Relaxed point defects in InNa7Cl8 (P4/mmm)

Each is one defect in a periodic cell, named by the atoms that it adds and removes. Nearby atoms may have rearranged, and its site needn't be the most stable one. Unless it was free, the lattice is the bulk crystal's, which may come from another functional.

One Cl vacancy (Cl23In3Na21, charge +1), relaxed in r2SCAN+rVV10:
47
Lattice="0 -8.0559 -5.7313 8.0559 0 -5.7313 8.0559 -8.0559 5.7313" pbc="T T T"
In 8.06 -8.059 -10.967
Na 10.22 -10.219 -8.586
Cl 4.094 -8.049 -8.603
Cl 8.047 -4.097 -8.603
In 8.05 -8.053 -6.231
Cl 14.034 -14.035 -5.736
Na 8.059 -12.084 -5.719
Na 12.08 -12.081 -5.738
Cl 5.962 -10.129 -5.728
Cl 10.127 -10.129 -5.734
Na 4.025 -8.055 -5.738
Na 12.083 -8.059 -5.72
Cl 5.96 -5.963 -5.716
Cl 10.126 -5.964 -5.727
Na 8.054 -4.027 -5.737
Cl 8.034 -8.036 -3.312
Na 10.081 -14.054 -2.852
Na 13.943 -13.944 -2.883
Cl 8.053 -12.082 -2.867
Cl 12.038 -12.038 -2.863
Na 6.022 -10.108 -2.893
Na 10.072 -10.071 -2.886
Na 14.053 -10.084 -2.852
Cl 3.957 -8.062 -2.87
Cl 12.082 -8.055 -2.867
Na 6.015 -6.019 -2.898
Na 10.108 -6.024 -2.894
Na 2.122 -5.935 -2.873
Cl 4.025 -4.026 -2.869
Cl 8.06 -3.957 -2.868
Na 5.933 -2.122 -2.874
Na 2.032 -2.036 -2.847
Cl 10.148 -14.035 -0.018
Na 8.054 -12.085 -0.011
Na 12.084 -12.084 -0.011
Cl 5.939 -10.175 -0.006
Cl 10.17 -10.172 0.02
Cl 14.034 -10.148 -0.019
In 8.053 -8.054 -0.005
Na 12.084 -8.055 -0.009
Cl 5.939 -5.94 -0.03
Cl 10.172 -5.939 -0.007
Na 4.028 -4.03 0.01
Cl 2.094 -2.095 -0.028
Na 6.041 -6.042 2.883
Cl 4.071 -4.073 2.854
Cl 8.074 -8.076 3.303

One Cl vacancy (Cl23In3Na21, charge -1, atomic moments summing to 0.7 μB), relaxed in r2SCAN+rVV10:
47
Lattice="0 -8.0559 -5.7313 8.0559 0 -5.7313 8.0559 -8.0559 5.7313" pbc="T T T"
In 8.056 -8.053 -10.025
Na 10.268 -10.222 -8.617
In 8.052 -8.056 -7.181
Cl 13.992 -14.004 -5.746
Na 12.082 -12.08 -5.74
Na 8.068 -12.007 -5.744
Cl 5.944 -10.158 -5.72
Cl 10.17 -10.16 -5.731
Na 4.029 -8.055 -5.742
Na 12.015 -8.05 -5.734
Cl 5.947 -5.953 -5.712
Cl 10.174 -5.935 -5.715
Na 4.032 -4.045 -5.747
Na 8.054 -4.029 -5.737
Cl 8.1 -8.066 -3.09
Na 13.903 -13.943 -2.857
Cl 8.053 -12.082 -2.873
Cl 12.007 -12.033 -2.878
Na 6.114 -10.04 -2.944
Na 10.053 -10.038 -2.933
Cl 12.082 -8.057 -2.871
Na 6.109 -6.068 -2.915
Na 10.077 -6.069 -2.942
Na 2.17 -5.934 -2.858
Cl 8.082 -4.089 -2.856
Cl 4.024 -4.027 -2.867
Na 5.886 -2.127 -2.877
Na 9.99 -14.12 -2.798
Na 14.089 -10.04 -2.795
Cl 4.133 -8.063 -2.85
Cl 10.166 -14.011 -0.019
Na 8.04 -12.158 0.004
Cl 5.925 -10.188 0.002
Cl 10.178 -10.195 -0.006
Cl 13.992 -10.179 -0.022
In 8.054 -8.058 -0.006
Na 12.146 -8.059 -0.006
Cl 5.931 -5.919 -0.002
Cl 10.184 -5.919 -0.016
Na 4.022 -4.012 0.014
Cl 2.107 -2.103 -0.024
Cl 8.026 -12.024 2.847
Cl 11.974 -8.049 2.837
Na 9.984 -10.038 2.92
Na 6.055 -6.077 2.919
Cl 4.103 -4.078 2.867
Cl 8.007 -8.045 3.083

One Cl vacancy (Cl23In3Na21, charge -2, atomic moments summing to 0.4 μB), loosely relaxed in r2SCAN+rVV10:
47
Lattice="0 -8.0559 -5.7313 8.0559 0 -5.7313 8.0559 -8.0559 5.7313" pbc="T T T"
In 8.058 -8.057 -9.945
Na 10.226 -10.117 -8.621
In 8.05 -8.054 -7.252
Cl 13.965 -13.939 -5.865
Na 8.064 -11.983 -5.763
Na 11.935 -8.071 -5.772
Na 12.082 -12.082 -5.737
Cl 5.93 -10.205 -5.679
Na 4.026 -8.057 -5.736
Cl 10.179 -5.912 -5.674
Na 4.034 -4.033 -5.738
Na 8.055 -4.028 -5.736
Cl 10.199 -10.229 -5.606
Cl 5.914 -5.896 -5.637
Cl 8.131 -8.095 -3.052
Cl 8.054 -12.083 -2.871
Cl 12.056 -12.07 -2.865
Na 6.117 -10.074 -2.924
Na 10.076 -10.069 -2.874
Cl 12.082 -8.055 -2.87
Na 6.135 -6.08 -2.931
Na 10.075 -6.07 -2.917
Na 2.181 -6.003 -2.874
Cl 4.026 -4.028 -2.871
Na 5.87 -2.051 -2.866
Na 9.992 -14.093 -2.813
Na 13.937 -14.05 -2.849
Na 14.09 -10.038 -2.823
Cl 4.265 -8.062 -2.838
Cl 8.073 -4.13 -2.84
Cl 10.178 -13.961 -0.061
Cl 13.984 -10.199 -0.067
Cl 2.139 -2.159 -0.105
Na 8.042 -12.184 0.02
Cl 5.926 -10.18 0.001
Cl 10.183 -10.187 -0.019
In 8.055 -8.056 -0.003
Na 12.227 -8.04 0.031
Cl 5.925 -5.925 0.008
Cl 10.182 -5.93 -0.01
Na 4.02 -4.022 -0.004
Cl 8.035 -11.981 2.83
Cl 11.842 -8.05 2.828
Na 9.97 -10.031 2.92
Na 6.033 -6.04 2.866
Cl 4.053 -4.041 2.855
Cl 7.977 -8.015 3.046

One Na vacancy (Cl24In3Na20, charge -1), relaxed in r2SCAN+rVV10:
47
Lattice="0 -8.0559 -5.7313 8.0559 0 -5.7313 8.0559 -8.0559 5.7313" pbc="T T T"
Na 10.113 -10.059 -8.61
Cl 7.903 -8.207 -8.61
Na 8.036 -12.056 -5.75
In 8.108 -7.981 -5.789
Na 8.096 -4.05 -5.774
Cl 13.978 -13.98 -5.737
Na 12.089 -12.078 -5.735
Cl 5.935 -10.177 -5.72
Cl 10.184 -10.188 -5.736
In 0.065 -7.998 -5.686
Na 4.003 -8.012 -5.693
Cl 5.926 -5.913 -5.741
Na 4.015 -4.036 -5.667
Cl 10.194 -5.916 -5.552
Na 10.115 -14.057 -2.915
Na 14.108 -14.05 -2.868
Cl 8.054 -12.079 -2.889
Cl 12.082 -12.065 -2.898
Cl 16.016 -11.976 -2.871
Na 6.033 -10.123 -2.885
Na 10.108 -10.108 -2.86
Na 14.038 -10.081 -2.857
Cl 4.131 -8.149 -2.869
Cl 8.088 -8.077 -2.876
Cl 12.086 -8.057 -2.851
Na 5.929 -6.01 -2.894
Cl 4.076 -3.976 -2.869
Na 5.988 -2.067 -2.87
Cl 4.044 -12.08 -2.841
Na 10.106 -5.994 -2.834
Cl 8.056 -4.05 -2.849
Na 2.043 -2.121 -2.846
Cl 10.193 -13.969 -0.193
Na 3.979 -8.007 -0.064
Na 4.016 -4.038 -0.066
Cl 5.93 -10.18 -0.005
Cl 10.186 -10.176 -0.01
Cl 13.986 -10.174 -0.022
In 8.041 -8.064 -0.012
Na 12.102 -8.073 0.013
Cl 5.933 -5.922 0.001
Cl 10.188 -5.92 -0.007
Cl 2.136 -2.122 0.001
Na 8.106 -12.125 0.056
Cl 12.058 -8.05 2.842
Cl 8.035 -8.025 2.862
Na 6.001 -6.002 2.859

One In vacancy (Cl24In2Na21, charge -1), relaxed in r2SCAN+rVV10:
47
Lattice="0 -8.0559 -5.7313 8.0559 0 -5.7313 8.0559 -8.0559 5.7313" pbc="T T T"
Cl 8.061 -8.06 -8.872
Na 10.054 -10.052 -8.695
In 8.054 -8.046 -5.882
Cl 10.206 -10.205 -5.755
Cl 14.039 -14.037 -5.742
Na 8.057 -12.08 -5.735
Na 12.126 -12.125 -5.721
Cl 5.925 -10.179 -5.747
Na 3.917 -8.058 -5.744
Cl 2.095 -5.968 -5.734
Cl 5.94 -5.936 -5.739
Cl 10.182 -5.92 -5.747
Na 8.061 -3.913 -5.742
Cl 5.971 -2.093 -5.735
Na 14.111 -14.11 -2.957
Na 2.007 -6.041 -2.96
Na 6.043 -2.005 -2.964
Cl 8.061 -12.07 -2.884
Cl 12.089 -12.089 -2.869
Na 6.001 -10.113 -2.871
Na 10.107 -10.105 -2.861
Cl 4.049 -8.056 -2.854
Cl 8.058 -8.057 -2.867
Cl 12.07 -8.058 -2.886
Na 6.005 -6.002 -2.882
Na 10.115 -6.001 -2.871
Cl 0.004 -4.032 -2.87
Cl 4.029 -4.026 -2.87
Cl 8.06 -4.047 -2.854
Cl 4.033 -0.002 -2.87
Na 10.08 -14.116 -2.773
Na 14.116 -10.076 -2.773
Na 2.007 -2.006 -2.779
Na 8.056 -12.205 0.005
Na 12.085 -12.082 -0.004
Cl 5.939 -10.192 0.008
Cl 10.175 -10.175 0
Na 4.027 -8.055 -0.004
Na 12.205 -8.055 0.004
Cl 5.916 -5.912 0.015
Cl 10.191 -5.937 0.008
Na 3.992 -3.99 -0.017
Cl 2.079 -2.076 0.004
In 8.069 -8.07 0.14
Cl 4.029 -4.028 2.861
Na 6.058 -6.058 2.953
Cl 8.059 -8.055 3.112

One interstitial Cl atom (Cl25In3Na21, charge +1), relaxed in r2SCAN+rVV10:
49
Lattice="0 -8.0559 -5.7313 8.0559 0 -5.7313 8.0559 -8.0559 5.7313" pbc="T T T"
Na 10.01 -10.345 -8.657
Cl 7.645 -8.06 -8.173
Na 3.938 -8.021 -5.988
Cl 9.849 -9.92 -5.86
Cl 13.949 -14.063 -5.779
In 7.99 -8.067 -5.752
Cl 9.854 -6.234 -5.842
Na 7.937 -4.04 -5.818
Cl 5.892 -2.2 -5.752
Na 8.055 -12.109 -5.692
Na 12.049 -12.149 -5.722
Cl 6.131 -9.911 -5.644
In 0.26 -8.075 -5.566
Cl 6.137 -6.213 -5.634
Na 12.07 -8.098 -5.534
Cl 2.614 -8.068 -3.771
Cl 8.31 -8.078 -3.318
Na 10 -14.094 -3.031
Na 13.92 -14.021 -3.031
Na 5.891 -2.05 -3.004
Cl 15.991 -12.164 -2.904
Cl 12.026 -12.093 -2.904
Cl 8.063 -12.042 -2.89
Na 1.974 -5.757 -2.922
Cl 12.008 -4.07 -2.882
Cl 4.018 -4.011 -2.904
Cl 8.009 -4.032 -2.891
Na 6.003 -10.366 -2.774
Na 10.13 -10.169 -2.767
Na 14.054 -10.104 -2.777
Cl 12.043 -8.074 -2.831
Na 10.109 -6.027 -2.815
Na 6.025 -5.793 -2.806
Cl 5.2 -8.062 -2.075
Cl 10.075 -13.842 -0.339
Cl 1.991 -2.398 -0.325
In 7.693 -8.071 -0.213
Na 11.995 -12.051 -0.072
Cl 10.087 -5.897 -0.061
Na 7.996 -12.109 -0.019
Cl 10.085 -10.128 -0.014
Na 12.025 -8.068 -0.032
Na 4.015 -3.978 -0.016
Cl 5.916 -10.35 0.243
Cl 5.94 -5.697 0.252
Na 9.969 -10.072 2.717
Cl 7.994 -8.073 2.796
Cl 12.006 -8.065 2.768
Na 6.039 -6.067 2.956

One interstitial Cl atom (Cl25In3Na21, charge -1), relaxed in r2SCAN+rVV10:
49
Lattice="0 -8.0559 -5.7313 8.0559 0 -5.7313 8.0559 -8.0559 5.7313" pbc="T T T"
Cl 7.315 -8.049 -8.704
Na 10.092 -10.326 -8.458
Na 3.946 -7.994 -5.948
In 8.095 -8.037 -5.943
Cl 13.95 -14.046 -5.763
Cl 5.873 -10.066 -5.764
Na 7.98 -4.055 -5.768
Na 12.076 -12.148 -5.711
Na 8.088 -12.01 -5.715
Cl 10.217 -10.216 -5.699
Cl 5.885 -5.944 -5.746
Cl 10.264 -5.95 -5.661
In 0.238 -8.08 -5.636
Na 12.075 -8.101 -5.479
Cl 2.52 -8.071 -3.755
Cl 8.434 -8.025 -3.118
Na 9.968 -14.073 -3.018
Na 6.092 -10.228 -2.98
Na 6.113 -5.865 -2.962
Na 13.853 -13.981 -2.948
Cl 16.027 -12.174 -2.886
Cl 12.024 -12.059 -2.895
Cl 8.073 -12.013 -2.88
Na 10.199 -6.009 -2.858
Cl 4.013 -4.073 -2.944
Cl 8.044 -4.001 -2.873
Na 5.783 -2.085 -2.92
Cl 4.053 -12.08 -2.832
Na 10.151 -10.104 -2.809
Na 14.095 -10.109 -2.779
Cl 12.157 -8.062 -2.781
Na 2 -5.817 -2.694
Cl 5.13 -8.036 -2.08
Cl 2.012 -2.395 -0.352
Cl 10.085 -13.783 -0.345
In 7.734 -8.052 -0.244
Na 12.027 -12.052 -0.064
Cl 10.115 -5.936 -0.063
Na 8.017 -12.121 -0.01
Cl 13.954 -10.213 -0.008
Cl 10.125 -10.118 -0.023
Na 12.064 -8.062 0.004
Na 4.05 -4.001 -0.001
Cl 6.041 -5.687 0.248
Cl 5.978 -10.378 0.252
Na 9.94 -10.098 2.717
Cl 7.981 -8.059 2.704
Cl 11.846 -8.054 2.776
Na 6.07 -6.024 2.943

One interstitial Na atom (Cl24In3Na22, charge +1), loosely relaxed in r2SCAN+rVV10:
49
Lattice="0 -8.0559 -5.7313 8.0559 0 -5.7313 8.0559 -8.0559 5.7313" pbc="T T T"
Cl 8.012 -8.041 -8.615
Na 10.108 -10.401 -8.306
Na 4.459 -8.055 -6.029
Cl 13.942 -13.99 -5.765
Na 12.074 -12.084 -5.684
Cl 6.024 -10.219 -5.735
Na 12.103 -8.052 -5.668
In 8.145 -8.03 -5.717
Cl 5.985 -5.856 -5.736
Na 8.064 -3.974 -5.7
Cl 10.183 -10.197 -5.621
Cl 10.215 -5.875 -5.638
Na 2.041 -8.079 -4.403
Na 10.102 -14.056 -2.884
Na 14.072 -13.99 -2.898
Cl 12.075 -12.103 -2.86
Na 6.032 -10.141 -2.853
Na 14.003 -10.122 -2.93
Cl 8.028 -8.075 -2.904
Na 6.005 -6.001 -2.868
Cl 8.044 -4.059 -2.853
Cl 4.071 -3.978 -2.862
Na 6.045 -2.066 -2.903
Cl 8.045 -12.12 -2.842
Na 10.095 -10.142 -2.8
Cl 4.042 -8.064 -2.808
Cl 12.073 -8.068 -2.846
Na 10.108 -6.048 -2.826
Na 2.04 -5.687 -2.597
In 15.7 -8.064 -0.198
In 8.049 -8.07 -0.06
Cl 2.19 -2.151 -0.065
Cl 10.202 -13.974 -0.021
Na 8.045 -12.071 -0.009
Na 12.082 -12.089 -0.006
Cl 5.909 -10.194 -0.012
Cl 10.173 -10.218 0.019
Cl 13.929 -10.162 -0.042
Na 11.963 -8.047 -0.034
Cl 5.926 -5.953 -0.018
Cl 10.172 -5.902 -0.004
Na 4.096 -4.014 0.038
Na 8.051 -4.08 0.053
Na 10.116 -10.054 2.835
Cl 7.985 -8.048 2.832
Cl 12.12 -8.038 2.778
Na 5.972 -6.009 2.798
Cl 8.034 -12.014 2.875
Cl 4.058 -4.057 2.886

One interstitial In atom (Cl24In4Na21, charge +3), relaxed in r2SCAN+rVV10:
49
Lattice="0 -8.0559 -5.7313 8.0559 0 -5.7313 8.0559 -8.0559 5.7313" pbc="T T T"
Na 10.037 -10.178 -8.729
Cl 7.995 -8.119 -8.321
Cl 6.182 -6.258 -6.045
Na 3.855 -8.113 -5.914
Na 7.992 -3.973 -5.86
Cl 13.898 -14.031 -5.828
Na 11.994 -12.106 -5.796
Cl 9.874 -9.884 -5.808
In 8.042 -8.053 -5.836
Cl 9.864 -6.198 -5.85
Cl 2.13 -5.989 -5.766
Cl 6.152 -9.853 -5.741
Na 8.02 -11.883 -5.407
Cl 8.182 -8.136 -3.34
Na 13.911 -14.045 -3.085
In 5.451 -6.009 -3.132
Na 10.419 -5.973 -3.094
Cl 11.969 -12.105 -2.955
Na 1.813 -5.986 -3.003
Cl 8.083 -3.899 -3.012
Na 5.891 -2.047 -3.011
Na 10.029 -14.067 -2.903
Cl 15.978 -12.108 -2.936
Cl 4.035 -11.99 -2.942
Na 13.943 -10.173 -2.859
Cl 3.724 -8.178 -2.911
Cl 12.065 -8.082 -2.918
Cl 3.744 -3.913 -2.866
Cl 8.023 -12.012 -2.753
Na 5.955 -10.076 -2.786
Na 10.132 -10.121 -2.809
Na 7.884 -6.059 -1.584
Na 11.961 -12.066 -0.174
Cl 13.906 -10.254 -0.058
Cl 10.023 -5.83 -0.116
Cl 2.049 -2.155 -0.095
Na 7.984 -12.196 0.009
Cl 5.814 -10.214 0.032
Cl 10.046 -10.179 0.038
Na 4.051 -8.05 -0.007
Na 12.002 -8.061 -0.046
In 16.01 -8.094 0.034
Na 4.004 -3.91 -0.031
In 7.943 -8.404 0.113
Cl 5.867 -5.765 0.149
Cl 7.959 -8.094 2.848
Cl 11.996 -8.07 2.769
Na 9.924 -10.052 2.857
Na 5.998 -5.968 2.898

One interstitial In atom (Cl24In4Na21, charge +1), loosely relaxed in r2SCAN+rVV10:
49
Lattice="0 -8.0559 -5.7313 8.0559 0 -5.7313 8.0559 -8.0559 5.7313" pbc="T T T"
In 7.946 -8.1 -11.261
Na 10 -10.082 -8.631
Cl 7.935 -8.055 -8.267
Cl 5.66 -5.89 -6.189
Na 3.833 -8.104 -5.955
Cl 13.851 -13.989 -5.856
Cl 10.217 -5.906 -5.885
Na 7.988 -4.022 -5.897
Na 11.953 -12.033 -5.823
Cl 5.876 -10.054 -5.792
Cl 10.064 -10.022 -5.767
Na 7.99 -11.751 -5.508
In 7.95 -7.851 -5.535
In 5.64 -6.094 -3.418
Na 13.937 -14.1 -3.121
Na 10.416 -5.97 -3.145
Cl 11.972 -12.119 -3.02
Cl 16.006 -12.091 -2.979
Cl 3.751 -8.138 -3.01
Cl 12.105 -8.082 -2.952
Cl 3.868 -3.991 -2.991
Cl 8.123 -3.904 -3.017
Na 10.023 -14.1 -2.915
Cl 4.034 -11.987 -2.928
Na 10.177 -10.18 -2.896
Na 13.96 -10.183 -2.862
Na 5.973 -10.093 -2.873
Na 1.835 -6.026 -2.941
Na 5.931 -1.999 -2.927
Cl 8.029 -12.123 -2.839
Cl 8.227 -8.475 -2.595
Na 7.884 -6.083 -1.554
Na 11.916 -12.055 -0.201
Cl 10.064 -5.871 -0.163
Cl 10.082 -14.02 -0.054
Na 7.955 -12.169 -0.056
Cl 13.88 -10.23 -0.058
Na 11.988 -8.068 -0.108
Na 4.015 -8.028 -0.095
Na 4.003 -3.948 -0.073
Cl 2.025 -2.142 -0.113
Cl 5.85 -10.195 -0.038
Cl 10.06 -10.203 -0.011
Cl 5.908 -5.807 0.134
In 7.979 -8.377 0.307
Cl 11.947 -8.088 2.702
Na 9.986 -10.11 2.845
Na 6.008 -6.008 2.87
Cl 7.986 -8.123 3.145

Cl in place of one Na atom (Cl25In3Na20, charge +2), loosely relaxed in r2SCAN+rVV10:
48
Lattice="0 -8.0559 -5.7313 8.0559 0 -5.7313 8.0559 -8.0559 5.7313" pbc="T T T"
In 8.12 -8.15 -11.361
Cl 8.173 -8.222 -8.83
Na 10.3 -10.177 -8.615
Cl 8.097 -4.108 -8.388
Na 8.164 -11.887 -6.006
Cl 5.934 -10.16 -5.82
Cl 10.331 -10.13 -5.85
In 8.085 -8.09 -5.791
Cl 10.234 -5.952 -5.812
Cl 5.87 -5.944 -5.766
Na 12.154 -12.105 -5.687
Na 4.097 -8.089 -5.728
Na 8.086 -4.173 -5.716
Cl 6.278 -2.025 -5.656
Cl 1.88 -6.336 -5.626
Cl 14.219 -14.729 -5.489
Cl 8.33 -12.148 -3.418
Na 10.181 -6.054 -3.013
Na 5.964 -5.959 -3.027
Cl 8.139 -4.057 -2.987
Cl 3.979 -3.991 -2.983
Na 6.093 -10.383 -2.912
Na 10.106 -10.194 -2.929
Cl 4.125 -8.086 -2.889
Na 2.055 -5.999 -2.863
Na 1.936 -2.116 -2.878
Na 5.97 -2.079 -2.858
Na 14.126 -14.015 -2.83
Cl 12.085 -12.133 -2.801
Cl 3.98 -0.048 -2.834
Na 10.108 -14.073 -2.743
Na 14.136 -10.289 -2.684
Cl 11.924 -8.155 -2.69
Cl 8.032 -8.105 -2.694
Cl 6.491 -11.652 -0.667
In 8.115 -7.864 -0.257
Cl 6.391 -5.899 -0.336
Na 4.138 -4.097 -0.089
Na 11.903 -12.16 -0.01
Na 3.998 -7.947 -0.046
Cl 9.952 -6.239 -0.025
Cl 1.867 -1.9 0.028
Cl 9.77 -9.756 0.067
Na 12.051 -8.235 0.057
Cl 6.3 -8.9 0.839
Cl 3.996 -4.162 2.639
Na 6.28 -5.647 3.323
Cl 8.151 -8.036 3.359

Cl in place of one Na atom (Cl25In3Na20, charge +4), relaxed in r2SCAN+rVV10:
48
Lattice="0 -8.0559 -5.7313 8.0559 0 -5.7313 8.0559 -8.0559 5.7313" pbc="T T T"
Na 5.946 -6.212 -8.568
Na 10.138 -10.035 -8.535
Cl 4.049 -8.054 -8.546
Cl 8.057 -8.066 -8.341
Na 12.048 -12.046 -5.783
In 8.081 -8.071 -5.775
Na 4.007 -4.175 -5.779
Cl 14.357 -14.342 -5.66
Cl 6.242 -9.885 -5.747
Cl 9.887 -9.911 -5.732
Cl 6.195 -6.247 -5.716
Na 4.026 -8.079 -5.573
Cl 9.839 -6.252 -5.626
Cl 6.296 -1.764 -5.646
Na 8.038 -4.092 -5.537
Cl 8.065 -8.13 -3.221
Na 10.144 -13.995 -2.967
Na 13.889 -9.988 -2.996
Cl 12.013 -4.023 -2.961
Cl 8.067 -12.129 -2.892
Cl 4.149 -8.202 -2.853
Cl 12.054 -8.027 -2.873
Cl 4.229 -4.099 -2.927
Cl 12.201 -12.142 -2.809
Na 6.002 -10.196 -2.848
Na 10.142 -10.144 -2.837
Na 6.023 -6.199 -2.803
Na 10.091 -6.001 -2.803
Cl 1.858 -4.286 -2.802
Cl 7.991 -4.053 -2.82
Na 6.096 -1.985 -2.796
Cl 15.756 -12.178 -2.718
Cl 9.852 -14.355 -0.081
Na 8.09 -12.049 -0.125
Na 4.045 -8.059 -0.086
In 8.038 -8.063 -0.145
Na 12.022 -8.043 -0.062
Cl 5.96 -10.251 0
Cl 10.259 -10.242 -0.038
Cl 5.919 -5.955 -0.019
Cl 10.22 -5.924 0.005
Na 3.918 -4.182 -0.004
Na 8.045 -4.106 0.006
Cl 1.766 -1.805 0.052
Na 10.161 -9.745 2.653
Na 5.928 -5.958 2.745
Cl 7.989 -8.083 3.036
In 8.076 -8.048 5.539

Cl in place of one Na atom (Cl25In3Na20, charge -2), relaxed in r2SCAN+rVV10:
48
Lattice="0 -8.0559 -5.7313 8.0559 0 -5.7313 8.0559 -8.0559 5.7313" pbc="T T T"
In 8.228 -7.948 -10.841
Na 10.425 -10.064 -8.687
Cl 6.519 -8.053 -8.362
Cl 9.731 -7.509 -8.266
Na 4.214 -8.023 -6.01
In 8.107 -7.97 -6.013
Na 8.158 -12.052 -5.787
Cl 6.026 -10.402 -5.792
Cl 10.311 -10.12 -5.765
Cl 6.015 -5.72 -5.762
Na 8.137 -3.941 -5.781
Cl 14.046 -13.916 -5.691
Na 12.196 -11.984 -5.738
Cl 5.919 -2.103 -5.695
Na 3.995 -4.022 -5.644
Cl 10.156 -5.809 -5.36
Cl 4.688 -8.221 -3.273
Na 6.167 -6.029 -2.97
Na 9.959 -14.031 -2.902
Na 14.005 -13.652 -2.864
Cl 8.118 -12.1 -2.946
Cl 12.02 -11.943 -2.901
Cl 15.969 -11.879 -2.892
Na 6.313 -10.172 -2.938
Na 10.152 -9.973 -2.919
Cl 3.968 -4.189 -2.86
Cl 8.171 -3.961 -2.857
Na 5.893 -2.425 -2.892
Cl 4.188 -12.08 -2.83
Na 14.016 -9.947 -2.8
Na 1.958 -2.224 -2.836
Cl 8.267 -8.017 -2.671
Cl 12.096 -7.995 -2.689
Na 10.193 -5.992 -2.724
Na 3.754 -7.737 -0.728
Cl 10.211 -13.976 -0.234
Cl 10.148 -10.224 -0.083
Cl 6.077 -10.116 -0.061
Cl 5.929 -6.035 -0.092
Na 4.049 -4.087 -0.052
Na 8.135 -12.119 0.015
Cl 10.259 -5.792 -0.001
Cl 2.223 -2.11 -0.03
Na 12.168 -8.04 0.111
In 8.139 -8.041 0.207
Cl 11.436 -8.107 2.71
Na 6.005 -6.034 2.886
Cl 7.846 -7.979 3.258

Cl in place of one Na atom (Cl25In3Na20, charge +1, atomic moments summing to 0.7 μB), loosely relaxed in r2SCAN+rVV10:
48
Lattice="0 -8.0559 -5.7313 8.0559 0 -5.7313 8.0559 -8.0559 5.7313" pbc="T T T"
Cl 8.202 -8.25 -8.779
Na 10.254 -10.127 -8.574
Na 6.041 -5.956 -8.524
Cl 8.086 -4.102 -8.389
Cl 5.945 -10.147 -5.827
Cl 10.301 -10.026 -5.826
Cl 10.184 -5.919 -5.786
Na 12.183 -11.998 -5.664
Na 4.087 -8.094 -5.715
In 8.065 -8.096 -5.657
Cl 1.87 -6.377 -5.663
Cl 5.817 -5.921 -5.715
Na 8.041 -4.179 -5.7
Cl 6.283 -2.068 -5.675
In 8.098 -0.112 -5.632
Cl 14.218 -14.849 -5.377
Cl 8.397 -12.087 -3.45
Cl 8.081 -4.059 -2.959
Na 10.146 -14.052 -2.901
Na 10.145 -10.13 -2.852
Cl 4.1 -8.058 -2.882
Na 2.028 -6.009 -2.859
Na 5.979 -6.006 -2.924
Na 10.201 -6.001 -2.913
Cl 3.978 -4.022 -2.945
Na 5.958 -2.098 -2.874
Cl 12.134 -12.082 -2.793
Na 6.148 -10.34 -2.803
Na 14.144 -10.172 -2.76
Cl 12.046 -8.038 -2.77
Cl 3.964 -0.07 -2.798
Cl 8.08 -8.044 -2.578
Cl 6.506 -12.004 -0.824
Na 8.19 -3.942 -0.263
Cl 10.316 -5.97 -0.125
Cl 6.172 -5.873 -0.145
Na 4.085 -4.036 -0.119
Na 11.838 -12.135 -0.011
Cl 10.03 -9.982 0.004
Na 12.018 -8.187 0.015
In 8.156 -7.879 0.037
Na 4.011 -7.849 0.012
Cl 1.866 -1.916 0.009
Cl 6.146 -9.247 0.491
Cl 3.937 -4.021 2.555
Na 9.995 -10.182 2.774
Na 6.133 -5.757 3.023
Cl 8.093 -8.077 3.304

Cl in place of one Na atom (Cl25In3Na20, charge +3, atomic moments summing to 0.8 μB), loosely relaxed in r2SCAN+rVV10:
48
Lattice="0 -8.0559 -5.7313 8.0559 0 -5.7313 8.0559 -8.0559 5.7313" pbc="T T T"
Na 10.163 -10.05 -8.586
Cl 4.026 -8.048 -8.531
Cl 8.118 -7.998 -8.326
Na 12.013 -12.058 -5.811
Cl 6.287 -9.878 -5.782
In 8.104 -8.088 -5.78
Cl 14.339 -14.314 -5.666
Cl 9.883 -9.937 -5.746
Cl 6.24 -6.294 -5.729
Na 3.912 -4.218 -5.699
Na 8.085 -4.102 -5.731
Na 4.046 -8.073 -5.612
Cl 6.321 -1.68 -5.62
Cl 9.86 -6.338 -5.537
Cl 8.055 -8.176 -3.22
Cl 4.683 -3.936 -3.126
Na 10.051 -14.024 -2.944
Na 5.978 -10.22 -2.859
Na 13.794 -10.003 -2.947
Cl 4.173 -8.176 -2.876
Cl 8.192 -4.016 -2.877
Na 13.966 -14.127 -2.815
Cl 8.008 -12.142 -2.838
Cl 11.986 -12.137 -2.794
Na 10.06 -10.186 -2.805
Cl 12.023 -8.027 -2.819
Na 6.112 -6.142 -2.83
Na 10.119 -5.993 -2.788
Na 6.258 -1.905 -2.825
Cl 15.512 -11.968 -2.71
Cl 2.048 -4.531 -2.684
Na 3.802 -4.286 -0.414
Cl 9.825 -14.354 -0.07
Na 4.031 -8.059 -0.088
In 8 -8.101 -0.128
Cl 5.887 -10.224 0.001
Cl 10.21 -10.213 0.018
Na 12.017 -8.055 0.024
Cl 5.892 -5.942 -0.03
Cl 10.191 -5.945 0.017
Na 8.017 -4.119 -0.022
Cl 1.776 -1.76 0.027
Na 8.072 -12.045 0.216
Na 5.898 -5.957 2.748
Cl 3.971 -4.027 2.722
Na 10.191 -9.983 2.767
Cl 8.004 -8.061 3.04
In 8.07 -8.013 5.53
